Relaxed structures from a DFT study of Al on Zn's site at the coherent twin boundary on (111) in ZnSe (F-43m)

They can include metastable forms and reference structures, such as a clean host or a free molecule. Learned potentials proposed many of the starting structures, and made any amorphous part.

A guest at one site (AlSe120Zn119, charge +1), relaxed in r2SCAN:
240
Lattice="12.0207 -6.9402 0 0 13.8803 0 0 0 32.7394" pbc="T T T"
Se 6.01 -3.47 2.441
Se 10.017 -3.47 2.44
Se 0 0 2.441
Se 4.007 0 2.44
Se 8.014 0 2.444
Se 2.004 3.47 2.44
Se 6.011 3.47 2.441
Se 10.017 3.469 2.44
Se 0 6.939 2.441
Se 4.007 6.94 2.444
Se 8.013 6.94 2.44
Se 2.003 10.41 2.44
Zn 8.013 -4.626 3.247
Zn 2.004 -1.157 3.245
Zn 0 2.314 3.245
Zn 4.008 2.314 3.247
Zn 10.017 5.783 3.245
Zn 0 9.253 3.247
Zn 6.01 -1.157 3.25
Zn 10.018 -1.157 3.25
Zn 8.014 2.314 3.25
Zn 2.003 5.783 3.25
Zn 6.011 5.783 3.25
Zn 4.007 9.254 3.25
Se 8.012 -4.626 5.71
Se 2.004 -1.157 5.71
Se 6.008 -1.157 5.714
Se 10.019 -1.159 5.714
Se 0 2.314 5.711
Se 4.009 2.315 5.71
Se 8.015 2.316 5.714
Se 2.002 5.781 5.714
Se 6.013 5.783 5.714
Se 10.017 5.783 5.71
Se 0 9.251 5.71
Se 4.006 9.256 5.714
Zn 10.015 -5.782 6.51
Zn 4.005 -2.312 6.528
Zn 8.013 -2.312 6.521
Zn 2.006 1.158 6.51
Zn 6.013 1.157 6.521
Zn 10.017 1.155 6.521
Zn 0 4.624 6.528
Zn 4.009 4.628 6.521
Zn 8.016 4.628 6.528
Zn 2.004 8.095 6.521
Zn 6.009 8.097 6.521
Zn 0 11.565 6.51
Se 10.008 -5.778 8.989
Se 3.999 -2.309 9.006
Se 8.007 -2.31 8.992
Se 10.018 1.149 8.992
Se 2.013 1.162 8.989
Se 6.017 1.161 8.992
Se 0 4.618 9.006
Se 4.014 4.63 8.992
Se 8.022 4.631 9.006
Se 2.003 8.089 8.992
Se 6.004 8.101 8.992
Se 0 11.555 8.989
Zn 7.999 -4.618 9.799
Zn 10.012 -1.163 9.806
Zn 1.99 -1.149 9.765
Zn 6.008 -1.149 9.806
Zn 0 2.298 9.764
Zn 4.022 2.322 9.799
Zn 8.022 2.311 9.806
Zn 2.009 5.778 9.806
Zn 6.013 5.791 9.806
Zn 10.031 5.791 9.765
Zn 0 9.236 9.799
Zn 3.999 9.252 9.806
Se 8.002 -4.62 12.261
Se 5.999 -1.152 12.266
Se 10.019 -1.168 12.267
Se 1.972 -1.138 12.281
Se 0 2.276 12.281
Se 4.018 2.32 12.261
Se 8.023 2.32 12.267
Se 2.002 5.772 12.267
Se 6.021 5.788 12.266
Se 10.049 5.802 12.281
Se 0 9.24 12.261
Se 3.997 9.261 12.266
Zn 5.997 -3.463 13.097
Zn 9.976 -3.462 13.111
Al 0 0 13.089
Zn 4.035 0.032 13.111
Zn 8.014 0 13.091
Zn 10.031 3.43 13.111
Zn 2.045 3.478 13.111
Zn 6.023 3.478 13.097
Zn 0 6.925 13.097
Zn 4.007 6.94 13.091
Zn 7.986 6.972 13.111
Zn 1.99 10.37 13.111
Se 6.013 -3.471 15.543
Se 10.018 -3.462 15.547
Se 0 0 15.502
Se 4.013 -0.006 15.547
Se 8.014 0 15.539
Se 2.002 3.479 15.547
Se 6.008 3.468 15.543
Se 10.009 3.466 15.547
Se 0 6.943 15.543
Se 4.007 6.94 15.539
Se 8.007 6.934 15.547
Se 2.011 10.407 15.547
Zn 9.977 -5.761 16.369
Zn 4.018 -2.32 16.381
Zn 8.006 -2.307 16.376
Zn 10.015 1.146 16.376
Zn 2.044 1.18 16.369
Zn 6.02 1.16 16.376
Zn 0 4.639 16.381
Zn 4.014 4.634 16.376
Zn 8.003 4.62 16.38
Zn 2.006 8.086 16.376
Zn 6 8.1 16.376
Zn 0 11.52 16.369
Se 10.025 -5.788 18.803
Se 4.01 -2.316 18.819
Se 8.016 -2.314 18.817
Se 1.995 1.152 18.803
Se 6.009 1.154 18.817
Se 10.016 1.159 18.817
Se 0 4.63 18.819
Se 4.004 4.626 18.816
Se 8.01 4.625 18.819
Se 2.004 8.099 18.817
Se 6.011 8.095 18.817
Se 0 11.575 18.803
Zn 8.016 -4.628 19.637
Zn 2.008 -1.16 19.64
Zn 6.013 -1.158 19.646
Zn 10.016 -1.154 19.646
Zn 0 2.319 19.64
Zn 4.005 2.312 19.637
Zn 8.011 2.311 19.646
Zn 2.004 5.786 19.646
Zn 6.007 5.782 19.646
Zn 10.012 5.78 19.64
Zn 0 9.256 19.637
Zn 4.009 9.251 19.646
Se 8.017 -4.629 22.081
Se 2.002 -1.157 22.082
Se 6.011 -1.158 22.088
Se 10.017 -1.156 22.088
Se 0 2.312 22.082
Se 4.003 2.311 22.081
Se 8.012 2.313 22.088
Se 2.003 5.784 22.088
Se 6.009 5.782 22.088
Se 10.017 5.784 22.082
Se 0 9.257 22.081
Se 4.008 9.253 22.088
Zn 6.013 -3.472 22.914
Zn 10.017 -3.47 22.914
Zn -0.001 0 22.913
Zn 4.007 -0.001 22.914
Zn 8.013 0 22.917
Zn 2.003 3.47 22.914
Zn 6.007 3.468 22.914
Zn 10.016 3.47 22.914
Zn 0 6.943 22.914
Zn 4.006 6.94 22.917
Zn 8.013 6.939 22.914
Zn 2.004 10.41 22.914
Se 6.011 -3.471 25.366
Se 10.017 -3.47 25.366
Se 0 0 25.365
Se 4.006 0 25.366
Se 8.013 0 25.369
Se 2.003 3.47 25.366
Se 6.009 3.469 25.366
Se 10.017 3.47 25.366
Se 0 6.941 25.366
Se 4.007 6.94 25.369
Se 8.014 6.94 25.366
Se 2.003 10.41 25.366
Zn 8.014 -4.627 26.189
Zn 2.003 -1.157 26.188
Zn 6.01 -1.158 26.188
Zn 10.018 -1.157 26.188
Zn 0 2.313 26.188
Zn 4.006 2.313 26.189
Zn 8.013 2.314 26.188
Zn 2.003 5.783 26.188
Zn 6.01 5.783 26.188
Zn 10.017 5.783 26.188
Zn 0 9.254 26.189
Zn 4.007 9.254 26.188
Se 8.014 -4.627 28.639
Se 2.003 -1.157 28.638
Se 6.01 -1.157 28.639
Se 10.017 -1.157 28.639
Se 0 2.313 28.638
Se 4.007 2.313 28.639
Se 8.014 2.313 28.639
Se 2.003 5.783 28.639
Se 6.01 5.783 28.639
Se 10.017 5.783 28.638
Se 0 9.253 28.639
Se 4.007 9.253 28.639
Zn 10.017 -5.784 29.454
Zn 4.007 -2.313 29.454
Zn 8.014 -2.313 29.454
Zn 2.003 1.156 29.454
Zn 6.01 1.156 29.454
Zn 10.017 1.156 29.454
Zn 0 4.626 29.454
Zn 4.007 4.627 29.454
Zn 8.014 4.627 29.454
Zn 2.003 8.096 29.454
Zn 6.01 8.097 29.454
Zn 0 11.567 29.454
Se 10.017 -5.784 31.909
Se 4.007 -2.313 31.909
Se 8.013 -2.313 31.91
Se 2.003 1.156 31.909
Se 6.011 1.157 31.91
Se 10.017 1.156 31.91
Se 0 4.626 31.909
Se 4.007 4.627 31.91
Se 8.014 4.627 31.909
Se 2.004 8.096 31.91
Se 6.01 8.097 31.91
Se 0 11.567 31.909
Zn 6.01 -3.47 32.721
Zn 10.017 -3.47 32.72
Zn 0 0 32.72
Zn 4.007 0 32.72
Zn 8.014 0 32.723
Zn 2.004 3.47 32.72
Zn 6.011 3.47 32.721
Zn 10.017 3.47 32.72
Zn 0 6.94 32.721
Zn 4.007 6.94 32.723
Zn 8.014 6.94 32.72
Zn 2.003 10.41 32.72

A guest at one site (AlSe120Zn119, charge +1), relaxed in r2SCAN:
240
Lattice="12.0207 -6.9402 0 0 13.8803 0 0 0 32.7394" pbc="T T T"
Zn 6.023 -3.478 -0.002
Zn 10.031 -3.429 0.013
Zn 4.035 -0.032 0.012
Zn 1.99 3.51 0.013
Zn 5.998 3.463 -0.002
Zn 9.976 3.462 0.012
Zn 7.986 6.908 0.012
Zn 0 6.955 -0.002
Zn 2.045 10.403 0.012
Se 6.008 -3.469 2.444
Se 10.009 -3.467 2.449
Se 0 0 2.404
Se 4.014 0.005 2.449
Se 8.014 0 2.44
Se 2.012 3.473 2.449
Se 6.013 3.471 2.444
Se 10.019 3.461 2.449
Se 0 6.937 2.444
Se 4.007 6.94 2.44
Se 8.007 6.945 2.449
Se 2.003 10.401 2.449
Zn 8.003 -4.62 3.281
Zn 2.044 -1.18 3.271
Zn 6.021 -1.16 3.277
Zn 10.015 -1.146 3.278
Zn 4.018 2.32 3.281
Zn 8.006 2.306 3.277
Zn 0 2.36 3.271
Zn 2.006 5.794 3.278
Zn 6.001 5.78 3.277
Zn 9.977 5.76 3.271
Zn 0 9.241 3.281
Zn 4.015 9.246 3.277
Se 8.011 -4.625 5.719
Se 1.996 -1.152 5.704
Se 6.009 -1.155 5.717
Se 10.016 -1.159 5.718
Se 0 2.305 5.704
Se 4.01 2.315 5.719
Se 8.016 2.313 5.718
Se 2.005 5.782 5.718
Se 6.012 5.785 5.718
Se 10.025 5.788 5.705
Se 0 9.25 5.719
Se 4.005 9.254 5.718
Zn 10.013 -5.781 6.547
Zn 4.005 -2.312 6.544
Zn 2.009 1.16 6.547
Zn 0 4.625 6.544
Zn 8.016 4.628 6.544
Zn 0 11.561 6.547
Zn 8.012 -2.311 6.552
Zn 6.014 1.158 6.552
Zn 10.017 1.154 6.552
Zn 4.009 4.629 6.552
Zn 2.004 8.094 6.552
Zn 6.008 8.098 6.552
Se 10.018 -5.784 8.995
Se 4.005 -2.312 8.993
Se 8.013 -2.313 9
Se 2.003 1.157 8.995
Se 6.011 1.157 9
Se 10.018 1.156 9
Se 0 4.624 8.993
Se 4.008 4.627 9
Se 8.016 4.628 8.993
Se 2.003 8.096 9
Se 6.01 8.097 9
Se 0 11.567 8.995
Zn 8.014 -4.627 9.824
Zn 2.003 -1.156 9.823
Zn 6.009 -1.157 9.823
Zn 10.018 -1.158 9.823
Zn 0 2.313 9.823
Zn 4.007 2.313 9.824
Zn 8.015 2.315 9.823
Zn 2.003 5.782 9.823
Zn 6.012 5.783 9.823
Zn 10.018 5.784 9.823
Zn 0 9.254 9.824
Zn 4.006 9.255 9.823
Se 8.015 -4.627 12.27
Se 2.003 -1.156 12.269
Se 6.01 -1.157 12.269
Se 10.018 -1.157 12.269
Se 0 2.313 12.269
Se 4.006 2.313 12.27
Se 8.014 2.314 12.269
Se 2.003 5.783 12.269
Se 6.011 5.783 12.269
Se 10.018 5.784 12.269
Se 0 9.254 12.27
Se 4.007 9.254 12.269
Zn 6.011 -3.47 13.089
Zn 10.018 -3.47 13.089
Zn 0 0 13.089
Zn 4.007 0 13.089
Zn 8.014 0 13.088
Zn 2.003 3.47 13.089
Zn 6.01 3.47 13.089
Zn 10.017 3.47 13.089
Zn 0 6.941 13.089
Zn 4.007 6.94 13.088
Zn 8.014 6.94 13.089
Zn 2.004 10.41 13.089
Se 6.011 -3.47 15.54
Se 10.018 -3.47 15.54
Se 0 0 15.54
Se 4.007 0 15.54
Se 8.014 0 15.539
Se 2.003 3.47 15.54
Se 6.01 3.47 15.54
Se 10.017 3.47 15.54
Se 0 6.94 15.54
Se 4.007 6.94 15.539
Se 8.014 6.94 15.54
Se 2.004 10.41 15.54
Zn 10.017 -5.784 16.356
Zn 4.007 -2.313 16.356
Zn 8.014 -2.313 16.356
Zn 2.003 1.157 16.356
Zn 6.011 1.156 16.356
Zn 10.017 1.157 16.356
Zn 0 4.627 16.356
Zn 4.007 4.627 16.356
Zn 8.014 4.627 16.356
Zn 2.004 8.097 16.356
Zn 6.01 8.097 16.356
Zn 0 11.567 16.356
Se 10.018 -5.784 18.811
Se 4.007 -2.313 18.811
Se 8.014 -2.313 18.811
Se 2.003 1.157 18.811
Se 6.011 1.156 18.811
Se 10.017 1.157 18.811
Se 0 4.627 18.811
Se 4.007 4.627 18.811
Se 8.014 4.627 18.811
Se 2.004 8.097 18.811
Se 6.01 8.096 18.811
Se 0 11.567 18.811
Zn 8.014 -4.627 19.621
Zn 2.004 -1.157 19.622
Zn 6.01 -1.157 19.623
Zn 10.018 -1.157 19.623
Zn 0 2.314 19.622
Zn 4.007 2.313 19.621
Zn 8.014 2.314 19.623
Zn 2.003 5.784 19.623
Zn 6.01 5.783 19.623
Zn 10.017 5.783 19.622
Zn 0 9.253 19.621
Zn 4.007 9.254 19.623
Se 8.014 -4.627 22.081
Se 2.004 -1.157 22.082
Se 6.01 -1.158 22.082
Se 10.018 -1.156 22.082
Se 0 2.314 22.082
Se 4.007 2.313 22.081
Se 8.013 2.314 22.082
Se 2.003 5.784 22.082
Se 6.01 5.782 22.082
Se 10.017 5.783 22.082
Se 0 9.254 22.081
Se 4.008 9.254 22.082
Zn 6.012 -3.471 22.896
Zn 10.017 -3.47 22.894
Zn 0 0 22.892
Zn 4.008 0 22.894
Zn 8.014 0 22.893
Zn 2.004 3.47 22.894
Zn 6.009 3.469 22.896
Zn 10.017 3.469 22.894
Zn 0 6.942 22.896
Zn 4.007 6.94 22.893
Zn 8.013 6.94 22.894
Zn 2.004 10.409 22.894
Se 6.015 -3.473 25.366
Se 10.016 -3.468 25.364
Se 0 0 25.363
Se 4.01 0 25.364
Se 8.014 0 25.361
Se 2.005 3.472 25.364
Se 6.006 3.467 25.366
Se 10.016 3.468 25.364
Se 0 6.946 25.366
Se 4.007 6.94 25.361
Se 8.011 6.94 25.364
Se 2.005 10.408 25.364
Zn 8.018 -4.629 26.176
Zn 2.006 -1.158 26.158
Zn 6.014 -1.159 26.169
Zn 10.018 -1.153 26.17
Zn 0 2.316 26.158
Zn 4.003 2.311 26.176
Zn 8.011 2.312 26.169
Zn 2.003 5.787 26.169
Zn 6.007 5.781 26.17
Zn 10.015 5.782 26.158
Zn 0 9.258 26.176
Zn 4.011 9.252 26.169
Se 8.022 -4.631 28.648
Se 2.013 -1.162 28.631
Se 6.017 -1.161 28.634
Se 10.018 -1.149 28.634
Se 0 2.324 28.63
Se 4 2.309 28.648
Se 8.007 2.31 28.633
Se 2.004 5.791 28.633
Se 6.004 5.78 28.634
Se 10.008 5.778 28.63
Se 4.014 9.25 28.634
Se 0 9.262 28.648
Zn 10.031 -5.791 29.406
Zn 4.022 -2.322 29.438
Zn 8.022 -2.311 29.446
Zn 1.99 1.149 29.405
Zn 6.008 1.149 29.446
Zn 10.012 1.163 29.446
Zn 0 4.644 29.438
Zn 3.999 4.629 29.446
Zn 7.999 4.618 29.438
Zn 2.009 8.103 29.446
Zn 6.013 8.089 29.446
Zn 0 11.582 29.405
Se 10.05 -5.802 31.923
Se 4.019 -2.32 31.901
Se 8.023 -2.321 31.907
Se 1.972 1.138 31.922
Se 6 1.152 31.907
Se 10.019 1.168 31.907
Se 0 4.64 31.901
Se 3.998 4.62 31.907
Se 8.002 4.62 31.901
Se 2.002 8.109 31.907
Se 6.021 8.092 31.907
Se 0 11.604 31.923
Al 0 0 32.731
Zn 8.014 0 32.732
Zn 4.007 6.94 32.732
